Relaxed point defects in ZnSiAs2 (I-42d)

Each is one defect in a periodic cell, named by the atoms that it adds and removes. Nearby atoms may have rearranged, and its site needn't be the most stable one. Unless it was free, the lattice is the bulk crystal's, which may come from another functional.

One interstitial Si atom (As24Si13Zn12, charge +4), loosely relaxed in r2SCAN:
49
Lattice="2.8028 -8.4084 -5.4632 2.8028 8.4084 -5.4632 8.4084 -2.8028 5.4632" pbc="T T T"
Zn 5.619 -0.026 -10.892
Zn 5.613 -2.829 -8.223
Zn 5.574 2.823 -8.193
As 4.137 -4.202 -6.855
As 6.972 -1.312 -6.894
As 4.213 1.314 -6.837
Si 5.417 -5.571 -5.484
Zn 8.4 -2.602 -5.484
Si 5.62 0.002 -5.492
Zn 2.837 2.76 -5.478
Si 5.593 5.586 -5.488
Si 8.416 -5.592 -5.265
As 6.833 -4.127 -4.207
As 6.982 1.38 -4.156
As 4.225 -7.002 -4.079
As 12.565 -4.201 -4.065
As 4.333 -1.424 -4.11
As 9.901 -1.378 -4.088
As 4.254 4.205 -4.132
Si 5.622 2.789 -2.896
Zn 2.716 -0.169 -2.82
Zn 8.425 0.024 -2.762
Si 5.581 -8.377 -2.749
Si 11.216 -2.797 -2.741
Zn 8.424 -5.6 -2.647
Si 5.559 -2.73 -2.601
As 7.004 -7.082 -1.389
As 4.2 -4.158 -1.35
As 9.804 -4.098 -1.369
As 7.084 -1.472 -1.379
As 9.884 1.416 -1.404
As 9.791 -9.751 -1.274
As 1.381 -1.483 -1.337
As 4.226 1.57 -1.319
As 7.014 4.028 -1.323
Si 8.405 -8.365 0.018
Zn 5.641 -5.584 -0.013
Zn 11.164 -5.575 0.035
Zn 5.609 -0.201 0.011
Si 8.598 2.755 -0.022
Si 8.394 -2.813 0.05
As 7.179 1.311 1.259
As 9.743 -6.984 1.378
As 7.052 -4.219 1.399
As 4.066 -1.418 1.387
As 9.749 -1.375 1.387
Zn 5.701 -2.639 2.644
Si 8.422 -5.604 2.728
Si 8.432 -0.102 2.863

One interstitial Si atom (As24Si13Zn12, charge +2), loosely relaxed in r2SCAN:
49
Lattice="2.8028 -8.4084 -5.4632 2.8028 8.4084 -5.4632 8.4084 -2.8028 5.4632" pbc="T T T"
Zn 5.672 -2.642 -8.043
As 4.319 1.247 -6.913
As 4.154 -4.288 -6.777
As 7.104 -1.287 -6.747
Zn 2.923 2.611 -5.614
Si 11.187 -0.001 -5.463
Si 5.617 -5.607 -5.44
Zn 8.449 -2.831 -5.409
Si 5.645 -0.004 -5.426
As 4.27 -7.005 -4.107
As 6.923 -4.185 -4.083
As 12.526 -4.182 -4.118
As 4.274 -1.386 -4.1
As 9.889 -1.405 -4.072
As 6.951 1.435 -4.077
As 4.284 4.187 -4.113
Zn 2.83 -5.57 -2.778
Si 5.617 -8.389 -2.749
Zn 8.368 -5.577 -2.708
Si 5.581 -2.797 -2.733
Si 11.19 -2.815 -2.719
Zn 2.838 0.006 -2.72
Zn 8.387 -0.031 -2.731
Si 5.596 2.769 -2.698
As 7.001 -7.075 -1.365
As 4.184 -4.131 -1.366
As 9.792 -4.127 -1.359
As 1.387 -1.452 -1.401
As 6.98 -1.465 -1.371
As 9.819 1.477 -1.401
As 6.987 4.154 -1.389
As 9.751 -9.78 -1.341
As 4.191 1.475 -1.342
Si 2.784 -2.764 -0.053
Zn 5.603 -5.589 -0.013
Zn 11.177 -5.551 0.036
Si 8.372 -2.803 -0.037
Zn 0.021 0.013 -0.016
Zn 5.576 -0.027 -0.001
Si 8.357 2.803 -0.021
As 9.738 -7.014 1.346
As 7.067 -4.196 1.353
As 4.104 -1.414 1.363
As 9.713 -1.424 1.387
As 7 1.415 1.373
Si 10.104 1.373 1.351
Si 8.428 -5.591 2.679
Zn 5.586 -2.807 2.697
Si 8.321 -0.02 2.761

One interstitial Si atom (As24Si13Zn12, charge +3, atomic moments summing to 0.6 μB), relaxed in r2SCAN:
49
Lattice="2.8028 -8.4084 -5.4632 2.8028 8.4084 -5.4632 8.4084 -2.8028 5.4632" pbc="T T T"
Zn 5.618 -0.023 -10.896
Zn 5.603 -2.828 -8.203
Si 8.389 0.015 -8.194
Zn 5.585 2.823 -8.189
As 6.981 -1.334 -6.866
As 4.164 -4.241 -6.835
As 4.218 1.312 -6.847
Zn 8.407 -2.686 -5.48
Si 5.613 -0.003 -5.491
Zn 2.841 2.767 -5.487
Si 5.465 -5.586 -5.45
Si 11.208 0.022 -5.443
Si 8.417 -5.585 -5.343
As 6.98 1.378 -4.157
As 4.234 -7.013 -4.068
As 6.864 -4.17 -4.104
As 12.563 -4.201 -4.068
As 4.3 -1.412 -4.121
As 9.89 -1.397 -4.09
As 4.25 4.218 -4.134
Si 5.621 2.793 -2.9
Zn 2.733 -0.13 -2.81
Zn 8.421 0.015 -2.754
Si 11.211 -2.803 -2.738
Zn 8.417 -5.602 -2.62
Si 5.541 -2.713 -2.633
As 6.999 -7.09 -1.362
As 4.197 -4.137 -1.352
As 9.807 -4.098 -1.351
As 7.049 -1.451 -1.368
As 9.863 1.429 -1.391
As 4.18 1.529 -1.396
As 7.057 4.077 -1.407
As 9.796 -9.758 -1.297
As 1.385 -1.477 -1.348
Zn 5.629 -5.58 -0.015
Zn 11.174 -5.599 0.018
Si 2.793 -2.804 -0.019
Si 8.399 -2.799 0.03
Zn 5.604 -0.103 0.011
Si 8.553 2.765 -0.005
As 9.74 -6.996 1.379
As 7.069 -4.215 1.375
As 4.085 -1.395 1.376
As 9.766 -1.388 1.372
As 7.147 1.364 1.361
Zn 5.693 -2.672 2.632
Si 8.418 -5.604 2.726
Si 8.455 -0.11 2.833

One interstitial Si atom (As24Si13Zn12, charge +1, atomic moments summing to 0.5 μB), loosely relaxed in r2SCAN:
49
Lattice="2.8028 -8.4084 -5.4632 2.8028 8.4084 -5.4632 8.4084 -2.8028 5.4632" pbc="T T T"
Zn 5.706 -2.707 -8.073
As 4.292 1.272 -6.885
As 4.131 -4.279 -6.766
As 7.093 -1.301 -6.769
Si 5.618 -5.605 -5.462
Si 11.201 -0.02 -5.46
Zn 2.939 2.669 -5.526
Zn 8.459 -2.832 -5.434
Si 5.646 -0.004 -5.439
As 4.278 -7.019 -4.12
As 6.926 -4.174 -4.106
As 12.52 -4.2 -4.098
As 4.266 -1.374 -4.103
As 9.889 -1.412 -4.067
As 6.983 1.4 -4.083
As 4.371 4.193 -4.102
Si 5.625 -8.397 -2.754
Zn 2.833 -5.588 -2.776
Si 5.59 -2.791 -2.759
Zn 8.309 -5.573 -2.697
Si 11.192 -2.818 -2.714
Zn 2.802 0.006 -2.728
Zn 8.401 -0.039 -2.72
Si 5.667 2.776 -2.723
As 9.789 -9.754 -1.352
As 4.221 -4.137 -1.394
As 9.772 -4.128 -1.368
As 1.416 -1.483 -1.379
As 6.968 -1.461 -1.368
As 4.184 1.503 -1.404
As 9.817 1.465 -1.374
As 7.02 4.141 -1.38
As 6.992 -7.094 -1.34
Zn 5.606 -5.591 0.003
Zn 11.164 -5.542 0.038
Si 2.858 -2.789 -0.039
Si 8.363 -2.801 -0.029
Zn 5.515 -0.003 -0.042
Si 8.322 2.765 0.024
As 9.735 -7.015 1.358
As 7.067 -4.195 1.372
As 4.139 -1.398 1.362
As 9.695 -1.417 1.374
As 6.877 1.419 1.363
Si 10.028 1.412 1.393
Si 8.421 -5.601 2.705
Zn 5.601 -2.788 2.726
Si 8.314 0.055 2.681
Zn 8.423 -2.815 5.433

As in place of one Zn atom (As25Si12Zn11, charge +3), relaxed in r2SCAN:
48
Lattice="2.8028 -8.4084 -5.4632 2.8028 8.4084 -5.4632 8.4084 -2.8028 5.4632" pbc="T T T"
Zn 5.687 -2.829 -8.165
Si 8.415 -0.07 -8.16
Zn 5.513 2.845 -8.153
As 4.193 -4.253 -6.836
As 6.991 -1.343 -6.785
As 4.205 1.33 -6.81
Si 5.629 -5.579 -5.543
Zn 2.817 2.82 -5.471
Zn 8.385 2.788 -5.475
As 2.814 8.4 -5.452
Zn 8.385 -2.844 -5.446
Si 5.588 0.003 -5.444
Si 11.162 0.012 -5.393
Si 5.636 5.591 -5.397
As 6.889 -4.236 -4.067
As 4.249 -1.413 -4.098
As 9.845 -1.423 -4.091
As 6.945 1.393 -4.105
As 4.278 4.191 -4.096
As 4.284 -6.943 -4.047
As 12.522 -4.262 -4.045
Zn 2.836 0.08 -2.784
Si 5.617 2.787 -2.754
Si 11.135 2.796 -2.773
Zn 8.399 5.518 -2.759
Zn 8.403 -5.595 -2.738
Si 5.585 -2.788 -2.732
Si 11.191 -2.75 -2.708
Zn 8.387 -0.003 -2.738
As 9.774 -9.727 -1.397
As 7.022 -7.09 -1.386
As 4.177 -4.111 -1.375
As 9.81 -4.145 -1.386
As 1.456 -1.474 -1.421
As 7 -1.466 -1.375
As 9.814 1.449 -1.382
As 4.225 1.467 -1.372
As 6.984 4.127 -1.366
Si 8.396 2.773 -0.078
Zn 11.201 -5.586 -0.01
Si 8.414 -2.788 -0.04
Zn 5.639 0.02 -0.006
As 7.075 -4.201 1.307
As 9.752 -1.394 1.326
As 9.736 -6.974 1.36
As 4.179 -1.383 1.386
As 7.092 1.425 1.386
Si 8.477 0.013 2.685

Zn in place of one As atom (As23Si12Zn13, charge +1), relaxed in r2SCAN:
48
Lattice="2.8028 -8.4084 -5.4632 2.8028 8.4084 -5.4632 8.4084 -2.8028 5.4632" pbc="T T T"
Zn 5.67 -2.756 -8.249
Si 8.328 -0.109 -8.037
Zn 5.416 2.924 -8.01
As 4.178 -4.156 -6.963
As 4.226 1.243 -6.808
As 7.006 -1.46 -6.69
Si 5.501 -5.515 -5.617
Zn 2.839 2.81 -5.469
Zn 8.443 2.764 -5.45
Zn 8.451 -2.898 -5.368
Si 5.627 -0.051 -5.411
Si 11.206 -0.003 -5.428
Zn 4.559 -7.022 -4.104
As 6.875 -4.271 -4.098
As 12.549 -4.194 -4.098
As 4.242 -1.411 -4.085
As 9.891 -1.412 -4.068
As 6.953 1.397 -4.088
As 4.305 4.206 -4.113
Si 5.604 -2.81 -2.76
Zn 2.818 0.053 -2.76
Zn 8.369 -5.652 -2.749
Si 11.194 -2.827 -2.733
Zn 8.407 -0.003 -2.72
Si 5.628 2.814 -2.741
As 9.826 -9.65 -1.389
As 7.011 -7.133 -1.35
As 4.246 -4.143 -1.354
As 9.756 -4.138 -1.392
As 6.972 -1.458 -1.368
As 1.469 -1.448 -1.366
As 4.185 1.527 -1.395
As 9.845 1.469 -1.379
As 7.041 4.146 -1.372
Zn 11.023 5.491 -0.201
Zn 11.208 -5.569 -0.052
Si 2.831 -2.797 0.023
Si 8.393 -2.778 -0.022
Zn 5.557 0.033 -0.023
Si 8.431 2.797 -0.03
As 9.77 -6.986 1.333
As 9.74 -1.381 1.337
As 7.062 1.422 1.311
As 7.09 -4.193 1.358
As 4.122 -1.36 1.402
Si 8.428 -5.578 2.739
Zn 5.634 -2.787 2.732
Si 8.413 0.056 2.662

Zn in place of one As atom (As23Si12Zn13, charge +3), relaxed in r2SCAN:
48
Lattice="2.8028 -8.4084 -5.4632 2.8028 8.4084 -5.4632 8.4084 -2.8028 5.4632" pbc="T T T"
Zn 5.672 -2.832 -8.229
Si 8.439 -0.17 -8.027
Zn 5.419 2.955 -8.028
As 4.125 -4.189 -6.919
As 4.232 1.26 -6.847
As 6.965 -1.428 -6.74
Si 5.591 -5.46 -5.616
Zn 2.838 2.786 -5.487
Zn 8.5 -2.876 -5.431
Si 5.621 -0.022 -5.409
Si 11.231 0.004 -5.429
Zn 8.434 2.77 -5.438
Si 5.614 5.59 -5.442
Zn 4.463 -7.004 -4.051
As 6.887 -4.208 -4.104
As 12.539 -4.23 -4.051
As 4.23 -1.392 -4.101
As 9.888 -1.391 -4.097
As 6.955 1.393 -4.08
As 4.29 4.17 -4.112
Zn 8.404 -5.634 -2.76
Zn 2.806 0.046 -2.762
Si 5.592 -2.774 -2.75
Si 11.188 -2.826 -2.731
Zn 8.424 0 -2.716
Si 5.634 2.8 -2.739
As 9.822 -9.679 -1.375
As 7.005 -7.095 -1.364
As 4.246 -4.15 -1.355
As 9.747 -4.122 -1.396
As 1.462 -1.44 -1.355
As 6.978 -1.441 -1.378
As 4.167 1.51 -1.384
As 9.844 1.462 -1.372
As 7.043 4.13 -1.385
Zn 11.026 5.459 -0.155
Zn 11.191 -5.546 -0.04
Si 8.384 -2.771 -0.022
Zn 5.579 0.035 -0.03
Si 8.432 2.773 -0.018
As 9.758 -6.947 1.334
As 7.079 -4.188 1.348
As 9.747 -1.395 1.33
As 7.055 1.41 1.322
As 4.137 -1.376 1.364
Zn 5.641 -2.8 2.735
Si 8.411 0.009 2.658
Si 8.411 -5.562 2.757

Zn in place of one As atom (As23Si12Zn13, charge -1), relaxed in r2SCAN:
48
Lattice="2.8028 -8.4084 -5.4632 2.8028 8.4084 -5.4632 8.4084 -2.8028 5.4632" pbc="T T T"
Zn 5.447 2.442 -8.475
Zn 5.659 -2.764 -8.264
Si 8.432 -0.039 -8.159
As 4.262 -4.226 -6.923
As 7.051 -1.399 -6.794
As 4.183 1.249 -6.79
Si 5.646 -5.584 -5.558
Zn 2.853 -2.833 -5.492
Si 5.638 -0.056 -5.46
Zn 8.472 -2.808 -5.425
Zn 2.815 2.788 -5.446
Zn 13.856 -2.476 -5.202
Zn 4.551 -7.033 -4.148
As 6.991 -4.216 -4.131
As 12.526 -4.199 -4.114
As 4.289 -1.433 -4.086
As 9.937 -1.406 -4.08
As 6.987 1.38 -4.135
As 4.319 4.191 -4.135
Si 5.619 -2.881 -2.771
Si 5.662 2.789 -2.79
Zn 8.39 -5.656 -2.747
Si 11.188 -2.868 -2.705
Zn 2.815 -0.016 -2.706
Zn 8.421 -0.027 -2.739
As 4.154 -4.273 -1.526
As 9.781 -9.686 -1.414
As 7.04 -7.135 -1.351
As 9.782 -4.184 -1.353
As 6.998 -1.517 -1.384
As 4.259 1.505 -1.429
As 9.829 1.464 -1.367
As 7.037 4.135 -1.391
As 1.373 -1.377 -1.24
Zn 5.615 -5.616 -0.07
Si 2.83 -2.844 -0.069
Si 8.441 -8.369 0.022
Si 8.409 -2.816 -0.005
Zn 5.589 -0.02 -0.036
Si 8.413 2.799 -0.021
As 7.086 -4.23 1.342
As 4.154 -1.452 1.324
As 7.077 1.384 1.324
As 9.788 -6.99 1.395
As 9.743 -1.413 1.37
Zn 5.634 -2.82 2.691
Si 8.423 0.028 2.707
Si 8.438 -5.564 2.775

Zn in place of one As atom (As23Si12Zn13, charge -3), relaxed in r2SCAN:
48
Lattice="2.8028 -8.4084 -5.4632 2.8028 8.4084 -5.4632 8.4084 -2.8028 5.4632" pbc="T T T"
Zn 5.632 -2.794 -8.251
As 4.233 -4.239 -6.887
As 7.043 -1.384 -6.83
As 4.221 1.295 -6.84
Zn 2.821 -2.835 -5.455
Si 5.632 -0.043 -5.491
Zn 2.829 2.773 -5.47
Si 5.539 -5.625 -5.449
Zn 8.446 -2.809 -5.448
Zn 2.838 -8.262 -5.291
As 7 1.382 -4.156
Zn 4.394 -7.01 -4.104
As 6.97 -4.203 -4.142
As 12.533 -4.212 -4.146
As 4.285 -1.405 -4.081
As 9.938 -1.418 -4.11
As 4.323 4.195 -4.143
Zn 2.844 -5.756 -2.924
Si 5.565 -8.407 -2.796
Si 5.614 -2.867 -2.759
Zn 8.434 -0.03 -2.752
Si 5.663 2.776 -2.791
Zn 8.36 -5.652 -2.747
Si 11.222 -2.851 -2.731
Zn 2.821 0.008 -2.664
As 9.838 -9.766 -1.386
As 7.021 -7.175 -1.384
As 4.152 -4.199 -1.445
As 9.792 -4.165 -1.369
As 6.992 -1.493 -1.377
As 9.826 1.465 -1.373
As 4.228 1.555 -1.39
As 7.046 4.12 -1.396
As 1.364 -1.411 -1.291
Zn 5.644 -5.624 -0.112
Si 8.465 -8.403 -0.022
Si 2.855 -2.776 -0.027
Si 8.409 -2.806 -0.009
Zn 5.523 -0.026 -0.016
Si 8.394 2.775 0
As 7.099 -4.244 1.325
As 7.051 1.357 1.337
As 9.75 -7.015 1.4
As 4.158 -1.457 1.416
As 9.744 -1.407 1.372
Si 8.458 -5.603 2.723
Zn 5.67 -2.83 2.7
Si 8.403 0.005 2.728

Zn in place of one As atom (As23Si12Zn13, charge +2, atomic moments summing to 0.6 μB), loosely relaxed in r2SCAN:
48
Lattice="2.8028 -8.4084 -5.4632 2.8028 8.4084 -5.4632 8.4084 -2.8028 5.4632" pbc="T T T"
Zn 5.668 -2.804 -8.237
Si 8.383 -0.143 -8.036
Zn 5.424 2.926 -8.034
As 4.149 -4.172 -6.934
As 4.229 1.253 -6.83
As 6.982 -1.449 -6.715
Si 5.55 -5.489 -5.61
Zn 2.839 2.8 -5.48
Zn 8.477 -2.891 -5.406
Si 5.624 -0.034 -5.411
Si 11.217 0.003 -5.43
Zn 8.44 2.766 -5.449
Si 5.624 5.601 -5.446
Zn 4.52 -7.014 -4.08
As 6.882 -4.235 -4.1
As 12.539 -4.216 -4.069
As 4.236 -1.398 -4.092
As 9.884 -1.4 -4.088
As 6.953 1.397 -4.086
As 4.299 4.188 -4.115
Zn 8.394 -5.633 -2.753
Si 5.596 -2.789 -2.753
Zn 2.809 0.051 -2.761
Si 11.189 -2.822 -2.735
Zn 8.41 0 -2.72
Si 5.628 2.806 -2.741
As 9.827 -9.663 -1.378
As 7.01 -7.112 -1.365
As 4.245 -4.151 -1.36
As 9.754 -4.121 -1.391
As 1.463 -1.441 -1.359
As 6.974 -1.448 -1.371
As 4.178 1.514 -1.386
As 9.843 1.463 -1.378
As 7.043 4.134 -1.381
Zn 11.022 5.473 -0.167
Zn 11.196 -5.554 -0.041
Si 8.385 -2.772 -0.02
Zn 5.571 0.033 -0.02
Si 8.432 2.784 -0.025
As 9.762 -6.966 1.335
As 9.745 -1.385 1.332
As 7.06 1.418 1.32
As 7.083 -4.191 1.352
As 4.131 -1.373 1.384
Si 8.416 -5.568 2.75
Zn 5.642 -2.795 2.739
Si 8.414 0.033 2.662

Zn in place of one As atom (As23Si12Zn13, charge -2, atomic moments summing to 0.5 μB), relaxed in r2SCAN:
48
Lattice="2.8028 -8.4084 -5.4632 2.8028 8.4084 -5.4632 8.4084 -2.8028 5.4632" pbc="T T T"
Zn 5.572 0.184 -10.761
Zn 5.562 2.599 -8.376
Zn 5.642 -2.779 -8.256
As 4.254 -4.239 -6.903
As 7.048 -1.387 -6.814
As 4.202 1.272 -6.819
Si 5.591 -5.611 -5.489
Zn 2.839 -2.841 -5.48
Si 5.633 -0.05 -5.479
Zn 2.819 2.774 -5.461
Zn 8.455 -2.809 -5.44
Zn 4.43 -7.022 -4.123
As 6.98 -4.204 -4.132
As 12.533 -4.209 -4.139
As 4.288 -1.424 -4.089
As 9.934 -1.412 -4.097
As 6.986 1.381 -4.143
As 4.314 4.19 -4.14
Si 5.593 -8.415 -2.751
Si 5.621 -2.866 -2.76
Si 5.653 2.782 -2.787
Zn 8.378 -5.643 -2.737
Si 11.212 -2.856 -2.73
Zn 2.823 -0.004 -2.695
Zn 8.426 -0.027 -2.748
As 4.163 -4.227 -1.471
As 9.81 -9.735 -1.401
As 7.038 -7.157 -1.365
As 9.798 -4.166 -1.36
As 6.998 -1.498 -1.376
As 4.238 1.526 -1.404
As 9.827 1.462 -1.372
As 7.038 4.124 -1.393
As 1.372 -1.408 -1.285
Zn 5.635 -5.628 -0.083
Si 8.457 -8.396 0
Si 2.84 -2.812 -0.045
Si 8.412 -2.81 -0.007
Zn 5.563 -0.016 -0.02
Si 8.402 2.784 -0.011
As 7.09 -4.233 1.335
As 7.064 1.376 1.339
As 9.768 -7.002 1.394
As 4.15 -1.447 1.364
As 9.741 -1.409 1.373
Si 8.446 -5.589 2.741
Zn 5.639 -2.819 2.691
Si 8.412 0.016 2.723

Zn in place of one Si atom (As24Si11Zn13, charge -2), relaxed in r2SCAN:
48
Lattice="2.8028 -8.4084 -5.4632 2.8028 8.4084 -5.4632 8.4084 -2.8028 5.4632" pbc="T T T"
Zn 5.597 -0.007 -10.896
Zn 5.668 -2.796 -8.213
Si 8.408 -0.064 -8.214
Zn 5.543 2.786 -8.196
As 7.025 -1.333 -6.876
As 4.165 1.329 -6.864
As 4.22 -4.269 -6.838
Si 5.61 -5.613 -5.466
Zn 8.373 -2.771 -5.509
Zn 5.603 -0.001 -5.466
Si 11.177 0.007 -5.465
Zn 2.833 2.774 -5.499
Si 5.617 5.577 -5.463
Zn 2.822 -2.793 -5.432
Zn 8.4 2.763 -5.396
As 4.284 -7.013 -4.09
As 6.926 -4.19 -4.102
As 12.52 -4.187 -4.061
As 4.266 -1.441 -4.067
As 9.828 -1.39 -4.12
As 4.296 4.168 -4.107
As 6.947 1.41 -4.049
Zn 8.396 -5.595 -2.733
Si 5.542 -2.829 -2.733
Si 11.182 -2.738 -2.736
Zn 2.821 -0.055 -2.733
Zn 8.409 0.052 -2.721
Si 5.667 2.801 -2.735
Si 11.207 2.799 -2.723
Zn 8.399 5.607 -2.728
As 9.804 -9.73 -1.354
As 6.992 -7.089 -1.388
As 9.815 -4.127 -1.367
As 7.019 -1.505 -1.394
As 4.21 1.486 -1.382
As 4.2 -4.192 -1.342
As 1.398 -1.483 -1.338
As 9.821 1.484 -1.323
As 7.006 4.152 -1.329
Si 8.413 -2.803 0
Zn 5.636 0 -0.048
Si 8.416 2.828 0.008
As 9.717 -6.993 1.343
As 4.173 -1.399 1.322
As 7.086 -4.201 1.372
As 9.753 -1.403 1.375
As 7.082 1.403 1.36
Si 8.416 -0.002 2.73

Zn in place of one Si atom (As24Si11Zn13, charge -1, atomic moments summing to 0.6 μB), relaxed in r2SCAN:
48
Lattice="2.8028 -8.4084 -5.4632 2.8028 8.4084 -5.4632 8.4084 -2.8028 5.4632" pbc="T T T"
Zn 5.599 0.001 -10.909
Zn 5.633 -2.815 -8.234
Si 8.414 -0.048 -8.224
Zn 5.575 2.802 -8.21
As 7.003 -1.34 -6.919
As 4.189 1.337 -6.899
As 4.214 -4.266 -6.838
Si 5.612 -5.609 -5.471
Zn 8.353 -2.764 -5.49
Si 11.183 0.006 -5.465
Zn 2.835 2.761 -5.475
Si 5.62 5.582 -5.456
Zn 2.821 -2.796 -5.43
Zn 5.609 -0.009 -5.429
Zn 8.411 2.766 -5.401
As 4.285 -7.009 -4.105
As 6.925 -4.188 -4.101
As 12.527 -4.184 -4.081
As 4.261 -1.443 -4.07
As 9.824 -1.382 -4.121
As 6.949 1.429 -4.057
As 4.304 4.16 -4.109
Zn 8.399 -5.595 -2.732
Si 5.546 -2.826 -2.722
Si 11.178 -2.759 -2.739
Zn 2.82 -0.056 -2.723
Zn 8.398 0.039 -2.716
Si 5.661 2.803 -2.712
Si 11.209 2.796 -2.713
Zn 8.403 5.609 -2.728
As 9.804 -9.731 -1.36
As 6.994 -7.083 -1.389
As 9.811 -4.13 -1.365
As 7.018 -1.504 -1.388
As 4.212 1.479 -1.379
As 4.205 -4.187 -1.339
As 1.399 -1.485 -1.335
As 9.811 1.472 -1.331
As 7.008 4.165 -1.328
Si 8.415 -2.805 0.011
Zn 5.636 0 -0.042
Si 8.407 2.823 0.021
As 9.718 -6.991 1.344
As 4.179 -1.401 1.325
As 7.084 -4.205 1.373
As 9.757 -1.408 1.381
As 7.077 1.399 1.364
Si 8.416 0 2.734

Si in place of one Zn atom (As24Si13Zn11, charge +2), relaxed in r2SCAN:
48
Lattice="2.8028 -8.4084 -5.4632 2.8028 8.4084 -5.4632 8.4084 -2.8028 5.4632" pbc="T T T"
Zn 5.657 -2.802 -8.175
Si 8.397 -0.059 -8.18
Zn 5.547 2.829 -8.18
As 4.199 -4.257 -6.842
As 6.997 -1.342 -6.787
As 4.21 1.337 -6.817
Si 5.603 -5.599 -5.52
Zn 2.821 2.818 -5.463
Zn 8.384 2.788 -5.479
Zn 8.386 -2.847 -5.44
Si 5.591 0.003 -5.448
Si 11.183 -0.001 -5.416
Si 5.613 5.609 -5.414
As 4.229 -7.019 -4.107
As 6.892 -4.239 -4.075
As 12.581 -4.186 -4.104
As 4.256 -1.409 -4.095
As 9.854 -1.417 -4.094
As 6.939 1.397 -4.097
As 4.275 4.203 -4.086
Zn 2.821 0.049 -2.762
Si 11.149 2.809 -2.759
Zn 8.408 5.548 -2.755
Zn 8.402 -5.603 -2.733
Si 5.586 -2.799 -2.733
Si 11.21 -2.757 -2.724
Zn 8.391 -0.002 -2.734
Si 5.612 2.792 -2.742
As 9.825 -9.766 -1.357
As 7.011 -7.098 -1.386
As 4.171 -4.114 -1.373
As 9.82 -4.14 -1.392
As 7 -1.472 -1.374
As 1.389 -1.433 -1.367
As 4.214 1.467 -1.366
As 9.815 1.456 -1.375
As 6.999 4.129 -1.365
Si 8.417 2.79 -0.05
Zn 11.207 -5.59 -0.008
Si 8.417 -2.795 -0.037
Zn 5.636 0.019 0.001
As 7.073 -4.203 1.312
As 9.754 -1.4 1.334
As 9.734 -6.977 1.365
As 4.164 -1.386 1.38
As 7.1 1.421 1.384
Si 8.463 -0.001 2.701
Si 8.409 -2.805 5.458

Si in place of one Zn atom (As24Si13Zn11, charge +1, atomic moments summing to 0.4 μB), relaxed in r2SCAN:
48
Lattice="2.8028 -8.4084 -5.4632 2.8028 8.4084 -5.4632 8.4084 -2.8028 5.4632" pbc="T T T"
Zn 5.666 -2.8 -8.2
Si 8.377 -0.043 -8.216
Zn 5.546 2.803 -8.213
As 4.2 -4.253 -6.857
As 6.999 -1.333 -6.8
As 4.207 1.336 -6.811
Si 5.583 -5.611 -5.521
Zn 8.402 -2.829 -5.455
Si 11.124 0.085 -5.457
Si 5.592 -0.001 -5.443
Zn 2.811 2.808 -5.444
Zn 8.408 2.795 -5.442
As 4.19 -7.055 -4.158
As 6.901 -4.231 -4.109
As 12.592 -4.165 -4.11
As 4.252 -1.415 -4.092
As 9.86 -1.39 -4.106
As 6.938 1.398 -4.084
As 4.302 4.194 -4.096
Zn 8.396 -5.591 -2.74
Si 5.593 -2.821 -2.739
Si 11.216 -2.75 -2.744
Zn 2.801 0.012 -2.738
Zn 8.395 -0.006 -2.725
Si 5.608 2.789 -2.729
Si 11.199 2.819 -2.721
Zn 8.438 5.603 -2.699
As 6.941 -7.036 -1.41
As 4.232 -4.2 -1.386
As 9.816 -4.123 -1.396
As 6.995 -1.482 -1.368
As 4.205 1.458 -1.363
As 9.82 1.462 -1.366
As 7.012 4.131 -1.366
As 9.768 -9.665 -1.293
As 1.475 -1.519 -1.306
Zn 11.199 -5.593 -0.017
Si 2.89 -2.872 0.012
Si 8.406 -2.803 -0.014
Zn 5.624 0.008 0.013
Si 8.425 2.801 -0.035
As 9.718 -6.971 1.363
As 7.081 -4.193 1.374
As 4.168 -1.41 1.386
As 9.738 -1.404 1.366
As 7.095 1.425 1.379
Si 8.421 0.004 2.722
Si 8.387 -2.833 5.337
